Relaxed structures from a DFT study of interstitial H in amorphous In-Ga-Zn oxide (In:Ga:Zn = 4:1:1)

They can include metastable forms and reference structures, such as a clean host or a free molecule. Learned potentials proposed many of the starting structures, and made any amorphous part.

A periodic cell (Ga12HIn48O102Zn12, charge +1), relaxed in r2SCAN:
175
Lattice="13.1759 0 0 0 13.1759 0 0 0 13.1759" pbc="T T T"
In 7.97 10.348 0.059
O 1.515 6.666 0.174
In 10.713 12.551 0.171
O 4.045 11.369 0.321
O 2.646 1.488 0.388
O 0.909 9.34 0.444
O 6.276 8.867 0.538
In 7.558 7.178 0.604
O 9.109 5.787 0.657
O 5.129 0.761 0.786
O 11.805 1.179 0.774
O 11.876 10.973 0.861
O 1.285 12.458 0.884
O 12.037 4.812 0.95
O 12.125 7.385 1.119
O 8.96 8.826 1.061
In 10.965 9.094 1.135
O 6.575 11.487 1.149
O 7.993 1.262 1.174
O 0.911 3.053 1.278
Ga 0.469 10.922 1.394
O 9.228 11.849 1.408
O 4.329 3.416 1.534
In 3.287 12.902 1.568
O 3.748 6.417 1.669
O 3.269 9.282 1.652
In 5.152 10.073 1.939
In 6.039 2.212 1.983
Ga 2.606 2.696 1.972
In 2.072 7.713 1.969
In 12.206 2.996 2.189
Zn 7.418 12.773 2.239
Ga 12.296 6.044 2.441
Zn 9.063 2.091 2.544
In 8.861 5.136 2.622
O 7.169 6.45 2.649
O 7.504 3.425 2.848
O 10.265 3.517 2.858
In 4.364 5.078 3.037
O 3.066 1.233 3.138
O 0.66 6.951 3.242
O 0.889 10.667 3.17
O 4.091 11.652 3.209
O 10.984 9.642 3.292
In 9.775 11.38 3.347
O 10.626 6.353 3.353
O 2.52 3.939 3.453
O 6.326 0.763 3.599
O 9.45 0.609 3.726
O 12.706 4.622 3.718
O 12.431 1.764 3.828
O 5.681 8.958 3.761
Ga 6.977 7.604 4.032
O 7.831 11.549 3.98
Zn 2.612 10.75 4.184
H 12.973 7.801 4.383
O 8.329 8.799 4.44
O 11.394 12.089 4.448
Ga 11.113 0.715 4.542
In 1.472 5.475 4.543
In 10.222 8.053 4.452
O 5.198 4.052 4.604
Zn 10.806 4.556 4.585
In 12.628 10.453 4.606
In 4.64 13.031 4.737
O 3.636 6.273 4.774
In 2.651 2.35 4.918
In 7.157 3.522 4.924
O 8.841 4.891 4.882
O 2.471 8.975 4.914
Zn 4.219 8.183 5.008
O 12.401 8.218 5.1
In 7.851 0.207 5.177
In 6.848 10.238 5.306
In 12.893 2.691 5.709
O 6.692 6.899 5.749
O 1.133 1.126 5.778
O 4.256 1.565 5.924
O 1.471 3.832 5.942
O 3.116 11.824 5.904
O 6.186 12.244 6.027
O 11.088 1.708 6.112
O 7.838 2.021 6.117
O 11.77 4.522 6.338
In 4.823 5.247 6.387
O 1.079 6.486 6.395
O 5.164 9.436 6.357
O 10.069 7.238 6.463
O 0.338 10.651 6.471
O 9.228 12.69 6.597
In 8.345 5.761 6.746
In 1.503 8.634 6.677
In 12.199 6.797 6.79
O 6.707 4.397 6.933
In 1.576 12.789 7.045
O 10.401 10.028 7.142
O 7.864 9.68 7.239
Zn 3.934 10.623 7.328
Zn 1.761 4.867 7.592
O 4.581 6.859 7.644
In 6.247 8.108 7.618
Ga 4.069 2.03 7.721
Ga 9.368 8.549 7.667
In 10.446 0.823 7.85
O 3.761 3.882 7.783
Zn 12.159 10.127 7.847
Ga 9.039 11.289 7.753
Zn 6.06 12.747 7.907
In 7.509 2.782 8.045
O 9.273 4.325 8.044
Ga 11.119 4.355 8.069
O 13.093 8.359 8.109
O 2.736 9.203 8.313
O 2.793 0.926 8.426
O 5.787 1.481 8.38
O 8.041 7.12 8.401
O 12.486 0.831 8.502
O 11.813 5.959 8.636
O 4.62 11.716 8.8
O 1.242 11.859 8.852
O 7.585 11.864 8.951
O 10.301 12.102 9.031
O 8.961 1.569 9.143
O 1.27 3.74 9.163
O 2.075 6.203 9.152
O 11.33 3.175 9.439
In 3.707 7.549 9.434
O 9.898 8.501 9.475
O 5.576 8.777 9.542
In 1.281 9.905 9.733
Zn 6.077 10.72 9.683
In 0.152 6.724 9.789
In 0.079 2.296 9.869
O 12.35 10.498 9.885
O 7.313 3.615 10.045
In 3.086 4.337 10.008
In 12.504 12.561 9.984
In 2.917 12.726 10.051
In 9.398 3.663 10.241
Ga 8.802 7.15 10.182
Zn 5.833 1.502 10.323
In 8.898 12.891 10.418
O 4.461 5.847 10.546
O 4.654 3.08 10.719
O 9.649 5.686 10.898
In 10.662 9.793 10.867
O 0.881 0.513 10.981
O 0.856 8.288 10.965
O 2.475 10.93 11.067
O 4.443 0.41 11.241
In 6.096 4.655 11.326
O 10.97 0.238 11.423
O 7.281 0.592 11.514
O 7.907 7.926 11.573
O 6.447 10.676 11.59
O 12.686 6.034 11.704
In 5.87 8.47 11.651
O 3.763 8.198 11.753
O 12.947 2.845 11.916
O 9.443 11.18 11.85
O 9.418 2.766 12.141
O 2.676 4.358 12.183
O 11.327 8.409 12.228
Zn 11.182 2.109 12.278
In 4.255 2.329 12.624
Ga 0.105 7.819 12.648
In 5.62 12.389 12.552
Ga 7.837 1.992 12.659
In 10.806 6.093 12.698
In 3.673 6.234 12.733
O 5.928 6.238 12.678
In 2.83 9.842 12.765
O 6.381 3.098 12.862
In 0.673 4.602 12.887
In 0.665 1.102 13.05

A periodic cell (Ga12HIn48O102Zn12, charge +1), relaxed in HSE06:
175
Lattice="13.1759 0 0 0 13.1759 0 0 0 13.1759" pbc="T T T"
In 7.963 10.344 0.043
O 1.515 6.7 0.171
In 10.725 12.547 0.186
O 4.032 11.363 0.332
O 2.647 1.495 0.377
O 0.922 9.385 0.407
O 6.28 8.856 0.524
O 9.133 5.813 0.648
In 7.561 7.174 0.583
O 5.128 0.742 0.796
O 11.811 1.178 0.782
O 11.875 10.974 0.878
O 1.277 12.479 0.898
O 12.056 4.841 0.952
O 8.968 8.835 1.014
O 12.136 7.42 1.124
In 10.96 9.104 1.134
O 6.576 11.467 1.143
O 7.98 1.268 1.179
O 0.912 3.058 1.276
Ga 0.473 10.932 1.389
O 9.239 11.859 1.413
O 4.337 3.382 1.563
O 3.291 9.239 1.624
In 3.275 12.898 1.569
O 3.733 6.363 1.669
In 5.151 10.057 1.931
In 6.051 2.2 1.993
Ga 2.602 2.685 1.969
In 2.097 7.683 1.966
In 12.224 3.025 2.205
Zn 7.418 12.76 2.236
Ga 12.304 6.073 2.437
Zn 9.064 2.098 2.55
In 8.88 5.145 2.603
O 7.229 6.482 2.636
O 7.513 3.43 2.846
O 10.272 3.533 2.829
O 3.009 1.215 3.125
In 4.332 5.045 3.054
O 0.688 6.947 3.24
O 0.887 10.668 3.166
O 4.084 11.654 3.206
O 10.63 6.371 3.346
O 10.971 9.648 3.298
In 9.777 11.384 3.345
O 2.51 3.911 3.471
O 6.32 0.749 3.594
O 9.449 0.625 3.74
O 12.704 4.653 3.707
O 5.697 8.959 3.754
O 12.409 1.81 3.858
Ga 7.001 7.615 4.025
O 7.849 11.553 3.994
Zn 2.608 10.745 4.191
H 12.979 7.799 4.382
O 8.346 8.809 4.445
O 11.396 12.094 4.423
Ga 11.114 0.716 4.545
In 10.228 8.055 4.451
O 5.244 4.088 4.601
Zn 10.819 4.57 4.574
In 1.458 5.457 4.551
In 12.625 10.46 4.589
In 4.652 13.018 4.734
O 3.627 6.25 4.78
In 2.582 2.3 4.904
In 7.185 3.546 4.918
O 8.855 4.904 4.879
O 2.501 8.981 4.949
Zn 4.235 8.164 5.013
O 12.402 8.214 5.086
In 7.853 0.213 5.178
In 6.867 10.237 5.309
O 6.721 6.915 5.742
O 1.094 1.097 5.805
In 12.866 2.669 5.764
O 4.206 1.55 5.893
O 1.438 3.804 5.937
O 3.13 11.818 5.905
O 6.19 12.246 6.016
O 11.088 1.665 6.136
O 7.805 2.028 6.108
O 11.756 4.504 6.351
In 4.83 5.231 6.385
O 1.069 6.477 6.389
O 5.195 9.429 6.354
O 0.334 10.626 6.445
O 10.086 7.253 6.464
O 9.203 12.691 6.61
In 8.352 5.771 6.739
In 1.492 8.63 6.673
In 12.206 6.804 6.788
O 6.723 4.409 6.928
In 1.629 12.784 7.049
O 7.869 9.682 7.24
O 10.395 10.041 7.175
Zn 3.946 10.594 7.322
Zn 1.765 4.83 7.596
O 4.604 6.851 7.625
In 6.261 8.102 7.613
Ga 4.075 2.03 7.693
Ga 9.373 8.555 7.675
O 3.762 3.876 7.758
Zn 12.168 10.133 7.839
Ga 9.029 11.291 7.765
In 10.421 0.809 7.864
Zn 6.063 12.744 7.906
In 7.511 2.795 8.039
O 9.266 4.347 8.05
Ga 11.105 4.38 8.085
O 13.091 8.36 8.097
O 2.723 9.181 8.314
O 2.835 0.896 8.411
O 5.788 1.492 8.368
O 8.056 7.129 8.39
O 12.433 0.867 8.566
O 11.846 5.966 8.626
O 4.625 11.7 8.79
O 1.244 11.869 8.844
O 7.579 11.862 8.961
O 10.281 12.116 9.042
O 8.95 1.582 9.137
O 1.304 3.682 9.166
O 2.067 6.185 9.157
In 3.715 7.519 9.404
O 11.316 3.233 9.476
O 9.883 8.515 9.491
O 5.572 8.756 9.534
In 1.29 9.921 9.731
Zn 6.076 10.706 9.683
In 0.16 6.744 9.789
In 0.042 2.323 9.902
O 12.354 10.525 9.887
O 7.302 3.635 10.04
In 3.068 4.334 10.037
In 12.504 12.579 10.003
In 2.935 12.716 10.04
Ga 8.801 7.151 10.179
Zn 5.824 1.503 10.315
In 9.379 3.679 10.252
In 8.892 12.887 10.426
O 4.457 5.834 10.53
O 4.626 3.071 10.749
O 9.66 5.698 10.895
O 0.84 8.311 10.948
In 10.677 9.799 10.865
O 0.859 0.525 10.994
O 2.493 10.931 11.055
O 4.453 0.389 11.24
In 6.072 4.641 11.327
O 10.955 0.22 11.449
O 7.284 0.585 11.512
O 7.872 7.891 11.558
In 5.86 8.463 11.644
O 6.429 10.669 11.596
O 12.693 6.055 11.703
O 3.769 8.19 11.752
O 9.437 11.161 11.843
O 12.934 2.857 11.937
O 9.403 2.758 12.131
O 2.646 4.412 12.179
O 11.338 8.427 12.229
Zn 11.168 2.101 12.298
In 4.282 2.282 12.638
Ga 0.113 7.85 12.647
In 5.606 12.37 12.561
Ga 7.83 1.981 12.659
In 10.821 6.116 12.688
In 3.674 6.241 12.733
O 5.915 6.214 12.678
O 6.37 3.078 12.85
In 2.839 9.835 12.753
In 0.665 4.623 12.89
In 0.663 1.115 13.055

A periodic cell (Ga12HIn48O102Zn12, charge -1), relaxed in r2SCAN:
175
Lattice="13.1759 0 0 0 13.1759 0 0 0 13.1759" pbc="T T T"
O 1.595 6.639 0.132
In 10.707 12.553 0.205
O 4.022 11.408 0.319
O 2.599 1.527 0.424
O 0.931 9.304 0.453
O 9.118 5.864 0.636
In 7.603 7.275 0.65
O 6.295 8.928 0.556
O 11.9 10.927 0.676
O 5.088 0.849 0.756
O 11.816 1.171 0.787
O 12.014 4.732 0.897
O 1.287 12.433 0.865
O 12.185 7.278 0.964
In 11.033 8.999 1.01
O 6.57 11.57 1.136
O 7.956 1.328 1.181
O 8.971 9.037 1.198
O 0.929 3.139 1.403
Ga 0.437 10.903 1.372
O 9.195 11.867 1.402
O 4.302 3.461 1.588
O 3.307 9.272 1.647
In 3.273 12.953 1.568
O 3.823 6.416 1.666
In 5.168 10.142 1.941
In 6.007 2.243 2.024
In 2.129 7.681 1.999
Ga 2.603 2.73 2.05
In 12.182 2.924 2.224
Zn 7.528 12.805 2.251
Ga 12.278 5.985 2.388
Zn 9.015 2.166 2.556
In 8.929 5.193 2.636
O 7.274 6.566 2.686
O 7.463 3.524 2.841
O 10.252 3.537 2.849
In 4.368 5.125 3.122
O 10.614 6.42 3.146
O 0.716 6.73 3.086
O 11.14 9.346 3.081
In 9.449 10.645 3.12
O 3.114 1.279 3.178
O 0.86 10.737 3.153
O 4.066 11.68 3.172
O 6.287 0.779 3.585
O 2.533 3.994 3.569
O 12.583 4.527 3.692
O 9.336 0.775 3.802
O 12.262 1.611 3.822
O 5.807 9.063 3.776
O 7.767 11.556 3.945
Ga 7.146 7.75 4.047
O 11.07 11.748 3.976
Zn 2.592 10.73 4.12
O 8.582 8.94 4.333
Ga 11.027 0.337 4.36
In 10.437 7.928 4.498
In 12.533 10.412 4.523
O 5.176 3.974 4.646
In 1.192 5.328 4.565
In 4.598 13.048 4.712
Zn 10.833 4.276 4.753
O 3.886 6.342 4.824
O 2.513 8.936 4.797
In 7.191 3.61 4.931
O 8.91 4.923 4.907
In 2.746 2.453 5.013
Zn 4.299 8.224 4.996
In 7.796 0.261 5.141
O 12.297 8.498 5.378
In 6.826 10.328 5.363
O 1.409 0.935 5.621
H 11.558 5.632 5.624
In 12.909 2.083 5.818
O 6.915 7.096 5.77
O 4.332 1.557 5.942
O 3.188 11.721 5.859
O 1.232 3.69 6.003
O 6.149 12.291 6.026
O 11.653 0.39 6.093
O 7.867 2.098 6.121
O 1.128 6.485 6.329
In 4.793 5.216 6.44
O 5.169 9.428 6.373
O 0.385 10.714 6.406
O 11.271 3.178 6.506
In 1.436 8.637 6.521
O 9.974 7.351 6.568
In 12.177 6.909 6.747
O 9.018 12.783 6.668
In 8.415 5.844 6.785
O 6.756 4.501 6.933
In 1.615 12.611 6.956
O 7.816 9.767 7.264
O 10.354 10.159 7.255
Zn 3.942 10.586 7.351
Zn 1.384 4.861 7.627
In 6.265 8.126 7.646
In 10.441 0.909 7.669
Ga 4.115 1.967 7.74
O 4.663 6.822 7.72
Ga 9.322 8.663 7.702
Zn 12.176 10.144 7.739
O 3.835 3.81 7.781
Ga 9.028 11.393 7.82
Zn 6.103 12.753 7.915
In 7.525 2.853 8.046
Ga 11.188 4.147 8.062
O 9.366 4.485 8.123
O 13.071 8.343 8.155
O 2.673 9.189 8.231
O 12.409 5.521 8.286
O 2.834 0.842 8.371
O 5.849 1.484 8.405
O 8.001 7.185 8.505
O 12.441 1.072 8.553
O 4.64 11.713 8.785
O 1.192 11.889 8.832
O 7.606 11.915 9.042
O 10.337 12.28 9.014
O 9.043 1.7 9.072
O 2.092 6.182 9.148
O 1.384 3.635 9.174
In 3.684 7.574 9.419
O 9.929 8.546 9.482
O 5.55 8.809 9.568
O 11.367 3.385 9.728
In 1.238 9.916 9.683
Zn 6.076 10.752 9.707
In 0.168 6.719 9.756
O 12.335 10.563 9.836
In 3.158 4.348 9.918
In 12.448 12.646 9.88
In 0.068 2.375 9.978
O 7.334 3.72 10.024
In 2.877 12.734 10.045
Ga 8.791 7.27 10.24
Zn 5.804 1.497 10.343
In 9.395 3.793 10.275
In 8.958 13.05 10.414
O 4.457 5.873 10.574
O 4.693 3.098 10.713
O 9.672 5.808 10.908
O 0.863 8.295 10.937
In 10.689 9.861 10.86
O 0.859 0.496 10.975
O 2.477 10.903 11.021
O 4.398 0.428 11.236
In 6.109 4.701 11.329
O 10.943 0.307 11.462
O 7.29 0.681 11.506
O 12.741 5.996 11.648
O 7.962 8.114 11.643
O 6.395 10.726 11.61
In 5.864 8.491 11.673
O 3.761 8.217 11.764
O 9.443 11.239 11.809
O 12.997 2.825 12.026
O 11.313 8.392 12.145
O 9.403 2.845 12.169
O 2.744 4.306 12.2
Zn 11.167 2.16 12.31
In 4.186 2.444 12.643
O 5.993 6.337 12.639
Ga 0.178 7.769 12.616
In 5.592 12.456 12.567
Ga 7.812 2.077 12.678
In 10.854 6.051 12.683
In 3.704 6.237 12.73
In 2.829 9.863 12.764
O 6.359 3.188 12.875
In 0.728 4.587 12.936
In 0.655 1.049 13.045
In 7.956 10.426 13.162

A periodic cell (Ga12HIn48O102Zn12, charge -1), relaxed in HSE06:
175
Lattice="13.1759 0 0 0 13.1759 0 0 0 13.1759" pbc="T T T"
In 7.949 10.406 -0.001
O 1.591 6.651 0.11
In 10.715 12.537 0.23
O 4.013 11.395 0.343
O 2.605 1.527 0.412
O 0.952 9.328 0.425
O 9.133 5.862 0.617
In 7.608 7.259 0.623
O 6.295 8.909 0.552
O 11.909 10.927 0.695
O 5.085 0.832 0.768
O 11.818 1.166 0.787
O 12.034 4.757 0.884
O 1.281 12.455 0.879
O 12.19 7.305 0.961
In 11.025 9.011 1.012
O 8.977 8.994 1.128
O 6.575 11.549 1.142
O 7.947 1.323 1.182
O 0.922 3.125 1.377
Ga 0.455 10.908 1.364
O 9.215 11.842 1.429
O 4.309 3.426 1.606
O 3.329 9.225 1.634
In 3.262 12.95 1.574
O 3.802 6.354 1.654
In 5.166 10.126 1.94
In 6.014 2.223 2.036
Ga 2.594 2.723 2.04
In 2.143 7.643 1.96
In 12.187 2.937 2.216
Zn 7.531 12.789 2.26
Ga 12.29 6.003 2.37
Zn 9.008 2.171 2.563
In 8.94 5.2 2.612
O 7.318 6.588 2.672
O 7.465 3.519 2.838
O 10.255 3.547 2.808
In 4.346 5.099 3.135
O 10.623 6.43 3.131
O 0.738 6.73 3.075
O 11.133 9.375 3.077
O 0.871 10.734 3.147
O 3.052 1.265 3.168
In 9.485 10.689 3.179
O 4.065 11.685 3.177
O 6.283 0.767 3.592
O 2.521 3.978 3.572
O 12.595 4.536 3.658
O 9.322 0.769 3.8
O 12.256 1.627 3.815
O 5.833 9.075 3.777
Ga 7.179 7.765 4.035
O 7.786 11.56 3.978
O 11.094 11.77 4.047
Zn 2.595 10.738 4.139
O 8.615 8.949 4.322
Ga 11.014 0.371 4.369
In 10.458 7.931 4.488
In 12.56 10.421 4.519
O 5.208 3.991 4.642
In 1.177 5.326 4.559
Zn 10.845 4.343 4.721
In 4.612 13.037 4.721
O 3.918 6.334 4.822
In 7.209 3.627 4.923
O 8.912 4.938 4.891
O 2.545 8.964 4.863
In 2.681 2.408 4.991
Zn 4.321 8.217 5.003
In 7.8 0.264 5.158
O 12.275 8.547 5.388
In 6.835 10.328 5.373
H 11.632 5.797 5.469
O 1.337 0.942 5.671
In 12.871 2.135 5.807
O 6.949 7.122 5.761
O 4.276 1.551 5.921
O 3.192 11.744 5.873
O 1.24 3.696 5.985
O 6.15 12.291 6.027
O 11.554 0.529 6.114
O 7.835 2.104 6.115
O 1.14 6.49 6.318
O 11.35 3.365 6.446
In 4.8 5.199 6.434
O 5.195 9.427 6.382
O 0.394 10.741 6.404
In 1.454 8.642 6.549
O 9.985 7.348 6.564
In 12.199 6.931 6.732
O 8.982 12.767 6.706
In 8.421 5.85 6.771
O 6.767 4.509 6.922
In 1.629 12.617 6.976
O 7.827 9.759 7.26
O 10.35 10.158 7.296
Zn 3.951 10.577 7.347
Zn 1.414 4.854 7.616
In 6.278 8.117 7.643
Ga 4.109 1.97 7.723
O 4.685 6.812 7.704
Ga 9.332 8.65 7.704
Zn 12.185 10.148 7.723
In 10.404 0.846 7.75
O 3.827 3.81 7.78
Ga 8.999 11.367 7.842
Zn 6.104 12.749 7.926
In 7.521 2.862 8.041
Ga 11.177 4.192 8.058
O 9.351 4.481 8.113
O 13.094 8.359 8.137
O 12.373 5.582 8.294
O 2.682 9.177 8.253
O 2.851 0.833 8.378
O 5.84 1.492 8.396
O 8.012 7.184 8.491
O 12.392 1.039 8.613
O 4.64 11.703 8.787
O 1.21 11.888 8.845
O 9.012 1.688 9.085
O 2.094 6.172 9.146
O 7.586 11.894 9.062
O 10.301 12.249 9.056
O 1.369 3.628 9.18
In 3.702 7.543 9.397
O 9.911 8.548 9.497
O 5.55 8.782 9.567
O 11.351 3.387 9.696
In 0.18 6.725 9.749
In 1.252 9.924 9.695
Zn 6.057 10.732 9.725
In 3.139 4.331 9.934
O 12.343 10.571 9.854
In 12.456 12.635 9.933
In 0.044 2.377 9.976
O 7.331 3.747 10.011
In 2.897 12.717 10.039
Ga 8.792 7.249 10.23
Zn 5.788 1.482 10.339
In 9.388 3.79 10.271
In 8.932 13.01 10.447
O 4.446 5.85 10.563
O 4.669 3.081 10.732
O 9.687 5.799 10.901
O 0.853 8.3 10.918
In 10.692 9.857 10.854
O 0.84 0.504 10.991
O 2.489 10.901 11.03
O 4.406 0.396 11.241
In 6.091 4.682 11.322
O 10.919 0.268 11.493
O 7.285 0.666 11.512
O 12.742 6.009 11.638
O 7.927 8.057 11.622
O 6.38 10.712 11.63
In 5.86 8.473 11.675
O 3.77 8.202 11.768
O 9.43 11.204 11.821
O 12.977 2.827 12.016
O 9.389 2.822 12.146
O 11.334 8.413 12.146
O 2.725 4.32 12.196
Zn 11.152 2.132 12.315
O 5.977 6.306 12.634
Ga 0.173 7.792 12.603
In 5.579 12.434 12.585
Ga 7.805 2.062 12.676
In 4.202 2.424 12.66
In 10.864 6.071 12.674
In 3.703 6.225 12.719
In 2.85 9.848 12.76
O 6.35 3.167 12.857
In 0.717 4.592 12.917
In 0.657 1.066 13.049

A periodic cell (Ga12In48O102Zn12), relaxed in r2SCAN:
174
Lattice="13.1759 0 0 0 13.1759 0 0 0 13.1759" pbc="T T T"
O 1.582 6.624 0.136
In 7.981 10.361 0.051
In 10.715 12.53 0.212
O 4.062 11.363 0.306
O 2.651 1.47 0.386
O 6.309 8.884 0.538
O 0.945 9.287 0.475
O 9.146 5.79 0.638
In 7.609 7.2 0.587
O 11.927 10.929 0.718
O 5.129 0.778 0.761
O 11.817 1.155 0.766
O 12.069 4.76 0.942
O 1.306 12.423 0.853
O 12.156 7.313 1.059
O 8.996 8.852 1.052
In 11.02 9.046 1.058
O 6.602 11.528 1.142
O 8.018 1.268 1.151
O 0.924 3.021 1.291
Ga 0.475 10.897 1.383
O 4.327 3.402 1.54
O 9.259 11.79 1.467
O 3.318 9.268 1.64
In 3.297 12.892 1.551
O 3.824 6.409 1.653
In 2.13 7.689 1.949
In 5.184 10.099 1.934
In 6.049 2.206 1.974
Ga 2.614 2.672 1.987
In 12.204 2.94 2.184
Zn 7.523 12.783 2.245
Ga 12.354 5.995 2.428
Zn 9.055 2.125 2.539
In 8.9 5.156 2.611
O 7.291 6.547 2.654
O 7.493 3.465 2.817
O 10.275 3.527 2.829
In 4.348 5.065 3.05
O 3.072 1.206 3.147
O 0.759 6.78 3.118
O 11.107 9.52 3.156
O 0.887 10.725 3.169
O 4.107 11.652 3.191
O 10.697 6.311 3.353
In 9.628 10.987 3.372
O 2.529 3.913 3.473
O 6.32 0.788 3.593
O 9.37 0.66 3.723
O 12.716 4.513 3.738
O 12.382 1.624 3.766
O 5.773 9.006 3.77
Ga 7.15 7.731 4.012
O 7.762 11.568 3.976
Zn 2.611 10.763 4.166
O 8.543 8.96 4.336
O 11.219 11.925 4.412
Ga 11.049 0.574 4.485
In 10.397 8.014 4.486
O 5.211 4.05 4.605
Zn 10.817 4.55 4.582
In 1.447 5.456 4.561
In 12.617 10.385 4.587
In 4.639 13.052 4.711
O 3.661 6.271 4.789
In 2.63 2.33 4.933
In 7.176 3.538 4.904
O 8.857 4.887 4.868
O 2.515 8.975 4.874
Zn 4.266 8.177 4.996
In 7.849 0.23 5.17
In 6.816 10.286 5.345
O 12.297 8.395 5.354
In 12.848 2.654 5.605
O 6.86 7.046 5.725
O 1.112 1.106 5.756
O 4.257 1.573 5.92
O 1.441 3.804 5.949
O 3.127 11.832 5.878
O 6.171 12.277 6.032
O 11.094 1.599 6.053
O 7.816 2.043 6.125
O 11.778 4.484 6.326
In 4.786 5.201 6.396
O 1.084 6.479 6.407
O 5.154 9.435 6.36
O 10.026 7.212 6.499
O 0.365 10.747 6.453
In 1.477 8.645 6.601
O 9.181 12.7 6.619
In 8.365 5.779 6.739
In 12.207 6.881 6.793
O 6.711 4.441 6.913
In 1.529 12.738 7.005
O 7.852 9.69 7.226
O 10.378 10.052 7.216
Zn 3.914 10.625 7.316
Zn 1.711 4.848 7.593
O 4.636 6.832 7.636
In 6.271 8.111 7.61
Ga 4.058 2.001 7.72
Ga 9.36 8.551 7.675
In 10.438 0.835 7.831
O 3.753 3.858 7.789
Zn 12.177 10.132 7.791
Ga 9.033 11.303 7.779
Zn 6.068 12.755 7.913
In 7.502 2.813 8.042
O 9.293 4.333 8.032
Ga 11.143 4.374 8.051
O 0.002 8.418 8.171
O 2.749 9.191 8.258
O 2.775 0.908 8.411
O 5.789 1.489 8.377
O 8.034 7.12 8.431
O 12.474 0.837 8.51
O 11.857 5.979 8.607
O 4.62 11.716 8.787
O 1.236 11.85 8.849
O 7.584 11.869 8.972
O 10.304 12.144 9.038
O 8.966 1.595 9.139
O 2.108 6.192 9.141
O 1.274 3.749 9.189
O 11.357 3.211 9.438
In 3.725 7.554 9.404
O 9.903 8.497 9.48
O 5.583 8.776 9.537
In 1.266 9.872 9.684
Zn 6.064 10.722 9.682
In 0.191 6.716 9.788
In 0.085 2.287 9.862
O 12.344 10.501 9.882
O 7.337 3.662 10.023
In 3.11 4.33 9.993
In 12.49 12.555 9.982
In 2.901 12.703 10.036
In 9.42 3.669 10.222
Ga 8.816 7.15 10.191
Zn 5.814 1.476 10.317
In 8.913 12.913 10.43
O 4.471 5.847 10.546
O 4.682 3.076 10.704
O 9.677 5.687 10.891
In 10.673 9.791 10.868
O 0.882 0.494 10.973
O 0.895 8.272 10.974
O 2.476 10.888 11.035
O 4.426 0.397 11.229
In 6.118 4.662 11.317
O 10.955 0.231 11.447
O 7.279 0.609 11.503
O 7.932 7.947 11.579
O 6.446 10.682 11.585
O 12.734 5.986 11.687
In 5.887 8.475 11.65
O 3.79 8.194 11.75
O 9.445 11.181 11.85
O 12.962 2.819 11.918
O 9.429 2.775 12.126
O 2.726 4.303 12.188
O 11.351 8.362 12.178
Zn 11.187 2.092 12.277
In 5.63 12.403 12.546
Ga 7.843 2.011 12.646
In 4.241 2.358 12.619
Ga 0.155 7.77 12.641
In 10.853 6.056 12.685
In 3.71 6.222 12.718
O 5.968 6.253 12.663
In 2.842 9.834 12.752
O 6.389 3.115 12.856
In 0.712 4.563 12.891
In 0.675 1.071 13.042
